Relaxed surfaces of MnBe3 (Pm-3m)

Miller indices refer to the conventional cell with roughly a = 3.2 Å. A slab's termination, or an adsorbate's site, needn't be the most stable one. Unless it was free, the lattice is the bulk crystal's, which may come from another functional.

A (111) slab (18 Be and 6 Mn atoms, net moment 2.1 μB), relaxed in PBEsol:
24
Lattice="4.5587 0 0 2.2793 3.9479 0 0 0 23.5854" pbc="T T F"
Be 1.121 0.647 7.076
Be 3.438 0.647 7.076
Be 2.279 2.653 7.076
Mn 4.559 2.632 7.352
Mn 2.279 1.316 9.019
Be 4.559 1.308 9.013
Be 3.412 3.294 9.013
Be 5.705 3.294 9.013
Mn 0 0 10.864
Be 2.279 0.01 10.863
Be 1.148 1.969 10.863
Be 3.41 1.969 10.863
Be 1.148 0.663 12.722
Be 3.41 0.663 12.722
Be 2.279 2.622 12.722
Mn 4.559 2.632 12.722
Mn 2.279 1.316 14.566
Be 4.559 1.324 14.572
Be 3.426 3.286 14.572
Be 5.691 3.286 14.572
Mn 0 0 16.233
Be 3.438 1.985 16.509
Be 5.68 1.985 16.509
Be 4.559 3.927 16.509

A (100) slab (12 Be and 4 Mn atoms, net moment 3.8 μB), relaxed in PBEsol with the first 8 atoms held:
16
Lattice="3.2235 0 0 0 3.2235 0 0 0 25.5622" pbc="T T F"
Mn 0 0 10.363
Be 1.612 1.612 10.363
Be 1.612 0 11.975
Be 0 1.612 11.975
Mn 0 0 13.587
Be 1.612 1.612 13.587
Be 1.612 0 15.199
Be 0 1.612 15.199
Mn 0 0 7.111
Be 1.612 1.612 7.18
Be 1.612 0 8.746
Be 0 1.612 8.746
Mn 0 0 16.739
Be 1.612 1.612 16.947
Be 1.612 0 18.41
Be 0 1.612 18.41

A (211) slab (48 Be and 16 Mn atoms, net moment 12 μB), relaxed in PBEsol:
64
Lattice="4.5587 0 0 0 11.1664 0 0 0 24.8078" pbc="T T F"
Be 1.097 0.146 7.277
Be 3.462 0.146 7.277
Be 2.279 1.977 7.718
Mn 0 7.341 7.796
Mn 0 1.865 8.015
Be 2.279 7.43 7.953
Be 1.157 3.799 8.344
Be 3.402 3.799 8.344
Be 1.127 9.315 8.367
Be 3.432 9.315 8.367
Mn 2.279 0.038 9.143
Be 0 5.562 9.141
Be 0 11.153 9.147
Mn 2.279 5.613 9.236
Be 1.147 1.902 9.794
Be 3.411 1.902 9.794
Be 1.124 7.475 9.78
Be 3.435 7.475 9.78
Mn 0 3.754 10.449
Be 2.279 3.753 10.408
Be 2.279 9.311 10.375
Mn 0 9.345 10.468
Be 1.145 0.012 11.108
Be 3.413 0.012 11.108
Be 1.136 5.599 11.118
Be 3.423 5.599 11.118
Mn 2.279 1.884 11.722
Be 0 7.457 11.741
Mn 2.279 7.455 11.745
Be 0 1.868 11.753
Be 1.132 3.723 12.405
Be 3.426 3.723 12.405
Be 1.147 9.305 12.403
Be 3.412 9.305 12.403
Mn 0 5.572 13.063
Be 2.279 5.571 13.067
Mn 0 11.143 13.086
Be 2.279 11.16 13.055
Be 1.134 1.849 13.7
Be 3.425 1.849 13.7
Be 1.143 7.428 13.69
Be 3.415 7.428 13.69
Mn 2.279 3.683 14.34
Be 0 3.716 14.433
Be 0 9.275 14.4
Mn 2.279 9.273 14.359
Be 1.155 5.553 15.028
Be 3.403 5.553 15.028
Be 1.132 11.125 15.014
Be 3.427 11.125 15.014
Mn 0 7.415 15.572
Mn 0 1.823 15.665
Be 2.279 1.875 15.661
Be 2.279 7.466 15.667
Be 1.153 3.713 16.441
Be 3.406 3.713 16.441
Be 1.123 9.229 16.463
Be 3.436 9.229 16.463
Mn 2.279 11.163 16.793
Be 0 5.598 16.855
Mn 2.279 5.686 17.012
Be 0 11.05 17.09
Be 1.183 1.716 17.531
Be 3.376 1.716 17.531

A (110) slab (15 Be and 5 Mn atoms, net moment 5 μB), relaxed in PBEsol with the first 8 atoms held:
20
Lattice="3.2235 0 0 0 4.5587 0 0 0 24.537" pbc="T T F"
Mn 0 0 10.559
Be 0 2.279 10.559
Be 1.612 1.14 11.699
Be 1.612 3.419 11.699
Be 0 0 12.838
Mn 0 2.279 12.838
Be 1.612 1.14 13.978
Be 1.612 3.419 13.978
Be 1.612 1.189 7.253
Be 1.612 3.37 7.253
Be 0 0 8.123
Mn 0 2.279 8.366
Be 1.612 1.109 9.427
Be 1.612 3.449 9.427
Mn 0 0 15.097
Be 0 2.279 15.114
Be 1.612 1.126 16.27
Be 1.612 3.432 16.27
Be 0 0 17.331
Mn 0 2.279 17.432

A (221) slab (60 Be and 20 Mn atoms, net moment 15.1 μB), relaxed in PBEsol:
80
Lattice="4.5587 0 0 0 13.676 0 0 0 25.0249" pbc="T T F"
Mn 2.279 12.98 7.162
Be 0 12.868 7.26
Be 1.139 10.955 7.632
Be 3.419 10.955 7.632
Be 1.185 4.196 7.799
Be 3.373 4.196 7.799
Be 0 2.342 8.102
Be 2.279 9.106 8.117
Mn 2.279 2.318 8.362
Mn 0 9.142 8.41
Be 1.136 7.165 8.612
Be 3.423 7.165 8.612
Be 1.126 0.43 8.758
Be 3.433 0.43 8.758
Be 0 5.342 9.212
Mn 0 12.179 9.35
Be 2.279 12.156 9.275
Mn 2.279 5.292 9.392
Be 1.15 10.251 9.827
Be 3.409 10.251 9.827
Be 1.121 3.423 9.865
Be 3.437 3.423 9.865
Mn 2.279 8.323 10.346
Mn 0 1.531 10.379
Be 2.279 1.518 10.402
Be 0 8.329 10.357
Be 1.131 6.451 10.869
Be 3.427 6.451 10.869
Be 1.146 13.302 10.916
Be 3.413 13.302 10.916
Mn 0 4.557 11.441
Mn 2.279 11.389 11.434
Be 2.279 4.557 11.467
Be 0 11.404 11.453
Be 1.137 2.652 11.99
Be 3.422 2.652 11.99
Be 1.148 9.484 11.963
Be 3.411 9.484 11.963
Be 0 0.766 12.54
Mn 2.279 0.771 12.546
Mn 0 7.586 12.479
Be 2.279 7.592 12.485
Be 1.143 5.705 13.034
Be 3.416 5.705 13.034
Be 1.132 12.55 13.062
Be 3.427 12.55 13.062
Be 0 3.801 13.558
Mn 2.279 3.801 13.584
Mn 0 10.644 13.591
Be 2.279 10.629 13.572
Be 1.133 8.732 14.108
Be 3.426 8.732 14.108
Be 1.148 1.907 14.156
Be 3.411 1.907 14.156
Be 0 6.839 14.623
Mn 2.279 6.827 14.646
Mn 0 0.035 14.679
Be 2.279 0.029 14.668
Be 1.158 4.935 15.16
Be 3.401 4.935 15.16
Be 1.13 11.782 15.198
Be 3.429 11.782 15.198
Mn 0 3.066 15.633
Be 0 9.877 15.75
Mn 2.279 9.854 15.675
Be 2.279 3.016 15.813
Be 1.153 7.927 16.267
Be 3.405 7.927 16.267
Be 1.144 1.192 16.413
Be 3.415 1.192 16.413
Mn 2.279 12.892 16.615
Mn 0 6.04 16.663
Be 2.279 6.016 16.923
Be 0 12.927 16.908
Be 1.094 4.162 17.226
Be 3.465 4.162 17.226
Be 1.14 11.079 17.393
Be 3.419 11.079 17.393
Be 2.279 9.165 17.765
Mn 0 9.054 17.863
